Relaxed structures: P213 CoSi(110) on C2/m Ga4GeO8(001)

2 cells of CoSi(110) on 3 of Ga4GeO8(001), with [1-11] along [1-30]; the film is strained by +3.1% and −1.6% in the plane and −0.4% along its normal. The learned potential PET-MAD placed the film on the substrate, for up to three pairs of terminations. DFT then relaxed up to 6 Å on each side of the interface, with the rest of the substrate held and the rest of the film rigid, and the same atoms of each slab alone.

The interface (32 Co, 36 Ga, 9 Ge, 72 O and 32 Si atoms), relaxed in r2SCAN+rVV10:
181
Lattice="4.5107 6.0915 0 -4.5107 6.0915 0 0 0 50.4" pbc="T T F"
O -3.005 7.392 7.596
O 0.003 7.392 7.596
O 3.01 7.392 7.596
O -1.503 4.704 8.3
O 1.504 4.704 8.3
O 0.001 10.795 8.3
Ga -3.006 5.843 8.508
Ga 0.001 5.843 8.508
Ga 3.008 5.843 8.508
Ga -1.503 2.783 8.621
Ga 1.504 2.783 8.621
Ga 0.001 8.874 8.621
O 0 2.647 9.681
O -1.503 8.739 9.681
O 1.504 8.739 9.681
O -3.008 6.479 10.354
O -0.001 6.479 10.354
O 3.007 6.479 10.354
Ge 0 1.395 11.102
Ge -1.504 7.487 11.102
Ge 1.503 7.487 11.102
O -1.504 2.438 11.71
O 1.503 2.438 11.71
O 0 8.529 11.71
O 0 0.586 12.762
O -1.504 6.678 12.762
O 1.504 6.678 12.762
Ga -1.504 3.35 13.269
Ga 1.504 3.35 13.269
Ga 0 9.441 13.269
O -3.007 4.364 13.447
O 0 4.364 13.447
O 3.007 4.364 13.447
Ga -3.007 6.259 13.879
Ga 0 6.259 13.879
Ga 3.007 6.259 13.879
O -1.504 2.085 14.654
O 1.504 2.085 14.654
O 0 8.177 14.654
O -1.504 6.044 15.237
O 1.504 6.044 15.237
O 0 12.135 15.237
Ga 0 1.87 16.012
Ga -1.504 7.962 16.012
Ga 1.504 7.962 16.012
O 0 3.765 16.444
O -1.504 9.857 16.444
O 1.504 9.857 16.444
Ga -1.504 4.779 16.622
Ga 1.504 4.779 16.622
Ga 0 10.871 16.622
O -3.007 7.543 17.129
O 0 7.543 17.129
O 3.007 7.543 17.129
O -1.504 5.65 18.248
O 1.504 5.65 18.248
O 0 11.741 18.248
Ge -3.007 6.771 18.789
Ge 0 6.771 18.789
Ge 3.007 6.771 18.789
O 0 1.8 19.33
O -1.504 7.892 19.33
O 1.504 7.892 19.33
O -3.007 5.998 20.45
O 0 5.998 20.45
O 3.007 5.998 20.45
Ga 0 2.67 20.957
Ga -1.504 8.762 20.957
Ga 1.504 8.762 20.957
O -1.504 3.685 21.135
O 1.504 3.685 21.135
O 0 9.776 21.135
Ga -1.504 5.58 21.567
Ga 1.504 5.58 21.567
Ga 0 11.671 21.567
O 0 1.406 22.342
O -1.504 7.498 22.342
O 1.504 7.498 22.342
O -3.007 5.365 22.925
O 0 5.364 22.925
O 3.007 5.364 22.925
Ga -3.007 7.283 23.699
Ga 0 7.283 23.699
Ga 3.007 7.283 23.699
O -1.504 3.086 24.132
O 1.504 3.086 24.132
O 0 9.178 24.132
Ga -3.007 4.1 24.31
Ga 0 4.1 24.31
Ga 3.007 4.1 24.31
O -0.003 0.716 24.771
O -1.496 6.832 24.787
O 1.504 6.831 24.791
O -0.001 4.962 25.949
O 2.997 4.945 25.958
O -2.991 4.953 25.963
Ge 0 12.178 26.447
Ge -1.478 6.113 26.474
Ge 1.492 6.106 26.476
O -3.013 7.239 26.865
O 3.022 7.218 26.923
O 0.016 7.263 26.936
O 1.452 5.441 28.205
O -1.429 5.551 28.244
O -0.016 11.505 28.171
Ga 1.498 2.299 28.274
Ga -1.484 2.224 28.389
O -0.018 3.255 28.47
Ga 0.025 8.238 28.497
O 1.506 9.29 28.458
O -1.466 9.248 28.565
Ga -2.983 5.046 29.182
Ga 2.983 5.039 29.209
Ga 0.01 4.948 29.464
O -3.204 7.162 29.615
O 2.89 7.172 29.842
O 0.285 7.271 30.089
Si 1.692 7.449 31.005
Si -2.983 7.336 31.205
Si -2.199 4.718 31.465
Si 2.441 4.716 31.55
Co -0.885 6.604 31.71
Co 3.787 6.68 31.798
Co 0.176 4.314 32.041
Co 0.191 10.37 32.323
Co 2.386 8.821 32.54
Co -2.114 8.81 32.569
Si 0.086 2.223 33.057
Co 1.45 6.405 33.05
Si 0.064 8.254 33.077
Co -3.046 6.383 33.192
Si -0.717 5.734 33.704
Si 3.783 5.761 33.753
Si 1.492 4.24 34.044
Si -2.987 4.215 34.116
Co -0.771 3.598 34.659
Si -2.16 7.855 34.706
Si 2.349 7.856 34.66
Co -0.807 9.677 34.701
Co 0.165 1.199 35.337
Co 0.177 7.28 35.312
Co 2.397 5.763 35.547
Co -2.081 5.755 35.576
Co 1.445 3.363 36.209
Si 0.097 5.19 36.2
Co 1.451 9.443 36.221
Si 0.092 11.281 36.207
Si -0.743 2.72 36.802
Si -0.743 8.812 36.802
Si -2.999 7.277 37.183
Si 1.511 7.277 37.183
Co -0.806 6.636 37.748
Co 3.705 6.636 37.748
Si -2.165 4.81 37.759
Si 2.345 4.81 37.759
Co 0.159 4.242 38.384
Co 0.159 10.333 38.384
Co -2.095 8.799 38.629
Co 2.415 8.799 38.629
Si 0.092 2.129 39.288
Co -3.065 6.412 39.273
Co 1.446 6.412 39.273
Si 0.092 8.22 39.288
Si -0.745 5.787 39.871
Si 3.765 5.787 39.871
Si -2.991 4.222 40.226
Si 1.52 4.222 40.226
Co -0.8 3.584 40.733
Co -0.8 9.676 40.733
Si -2.176 7.813 40.965
Si 2.335 7.813 40.965
Co 0.129 1.214 41.475
Co 0.129 7.305 41.475
Co -2.064 5.689 41.661
Co 2.446 5.689 41.661
Co 1.428 3.358 42.289
Si 0.145 5.21 42.297
Co 1.428 9.45 42.289
Si 0.145 11.302 42.297
Si -0.812 2.84 42.857
Si -0.812 8.931 42.857

The strained slab of P213 CoSi(110) alone (32 Co and 32 Si atoms), relaxed in r2SCAN+rVV10:
64
Lattice="4.5107 6.0915 0 -4.5107 6.0915 0 0 0 25.6" pbc="T T F"
Si -3.036 7.125 6.88
Si 1.474 7.125 6.88
Si -2.072 4.749 7.434
Si 2.438 4.749 7.434
Co -0.798 6.612 7.47
Co 3.712 6.612 7.47
Co 0.235 4.292 8.095
Co 0.234 10.384 8.095
Co -2.09 8.748 8.276
Co 2.421 8.748 8.276
Si 0.102 2.164 8.825
Si 0.102 8.255 8.825
Co -3.036 6.386 9.019
Co 1.475 6.386 9.019
Si -0.718 5.746 9.538
Si 3.793 5.746 9.538
Si -2.967 4.183 9.901
Si 1.544 4.183 9.901
Co -0.779 3.571 10.496
Si -2.132 7.846 10.486
Si 2.378 7.846 10.486
Co -0.779 9.662 10.496
Co 0.186 1.176 11.133
Co 0.186 7.268 11.133
Co -2.075 5.737 11.392
Co 2.435 5.737 11.392
Co 1.476 3.336 12.02
Si 0.118 5.169 12.015
Co 1.476 9.427 12.02
Si 0.118 11.261 12.015
Si -0.717 2.7 12.614
Si -0.717 8.791 12.614
Si -2.973 7.257 12.995
Si 1.538 7.257 12.995
Si -2.139 4.79 13.571
Si 2.372 4.79 13.571
Co -0.779 6.615 13.559
Co 3.732 6.615 13.559
Co 0.185 4.221 14.195
Co 0.185 10.313 14.195
Co -2.069 8.778 14.44
Co 2.442 8.778 14.44
Si 0.118 2.108 15.1
Co -3.038 6.392 15.085
Co 1.472 6.392 15.085
Si 0.119 8.2 15.1
Si -0.718 5.767 15.682
Si 3.792 5.767 15.682
Si -2.964 4.202 16.038
Si 1.546 4.202 16.038
Co -0.773 3.564 16.545
Co -0.774 9.655 16.545
Si -2.149 7.793 16.776
Si 2.361 7.793 16.776
Co 0.155 1.193 17.287
Co 0.156 7.285 17.287
Co -2.038 5.668 17.473
Co 2.473 5.668 17.473
Co 1.454 3.337 18.101
Si 0.171 5.19 18.108
Co 1.454 9.429 18.101
Si 0.171 11.281 18.108
Si -0.786 2.819 18.668
Si -0.786 8.911 18.668
